BiAt3 (R-3)

BiAt3 was derived from AsAt3 (R-3; itself a constructed crystal) by replacing As by Bi.

Method
Structure relaxed by rev-vdW-DF2 in the program VASP. Relaxed separately: the hybrid HSE06+D3(BJ) (VASP).

Computing times, on virtual CPUs of a shared Intel Xeon server
Method | k-points | One run
rev-vdW-DF2 (VASP) | 4×4×4 | 5 min on 1 CPU
r2SCAN+D3(BJ) (VASP) | 4×4×4 | 4.4 min on 2 CPUs
DD-r2SCANH (VASP) | 2×2×2 | 1.7 min on 4 CPUs
HSE06+D3(BJ) (VASP) | 2×2×2 | 2 min on 6 CPUs
One run is the wall time to compute the 8-atom cell from scratch, at fixed geometry with those k-points, plus any analysis of its bands, orbitals and charges, which differs between methods. One run of DD-r2SCANH (VASP) leaves out the run for its permittivity. Semilocal runs correct the energies, forces and stresses of HSE06+D3(BJ) (VASP) for a coarse k-mesh, and a single run's time leaves them out.

Spin-orbit coupling is left out of the properties listed below, though the crystal holds Bi. Spin-orbit coupling splits the 6p bands of At by 2 eV or more, so the gaps, masses and densities of states of a method without it are rough. HSE06+D3(BJ) (VASP): In tests on layered crystals, this functional made a layer's own lattice about 1% too small, and put the layers about 3% too close. The HSE06+D3(BJ) k-mesh is coarse, which can put its gap about 0.05 eV off.

Structure
The crystal is trigonal (R-3). Its primitive cell in JSON:
{"lattice_angstrom": [[3.8616, 2.2295, 7.0371], [-3.8616, 2.2295, 7.0371], [0.0, -4.459, 7.0371]], "species": ["Bi", "Bi", "At", "At", "At", "At", "At", "At"], "fractional": [[0.8332, 0.8332, 0.8332], [0.1668, 0.1668, 0.1668], [0.5866, 0.9202, 0.2601], [0.4134, 0.0798, 0.7399], [0.9202, 0.2601, 0.5866], [0.0798, 0.7399, 0.4134], [0.2601, 0.5866, 0.9202], [0.7399, 0.4134, 0.0798]]}

Properties
Property | Method and value
Band gap (eV) | rev-vdW-DF2 gives 1.70, HSE06+D3(BJ) gives 2.34
Formation energy (eV/atom) | rev-vdW-DF2 gives −0.538, HSE06+D3(BJ) gives −0.667
Volume per atom (Å³) | rev-vdW-DF2 gives 45.44, HSE06+D3(BJ) gives 41.95
Bulk modulus (GPa) | rev-vdW-DF2 gives 12

In rev-vdW-DF2 the gap is indirect; the valence edge is mainly At p; the conduction edge is mainly Bi p and At p. VdW-DF2 in the program VASP disagrees on the volume per atom, giving 52.11 Å³.

Stability
At 0 K, rev-vdW-DF2 finds no imaginary vibration at the zone centre.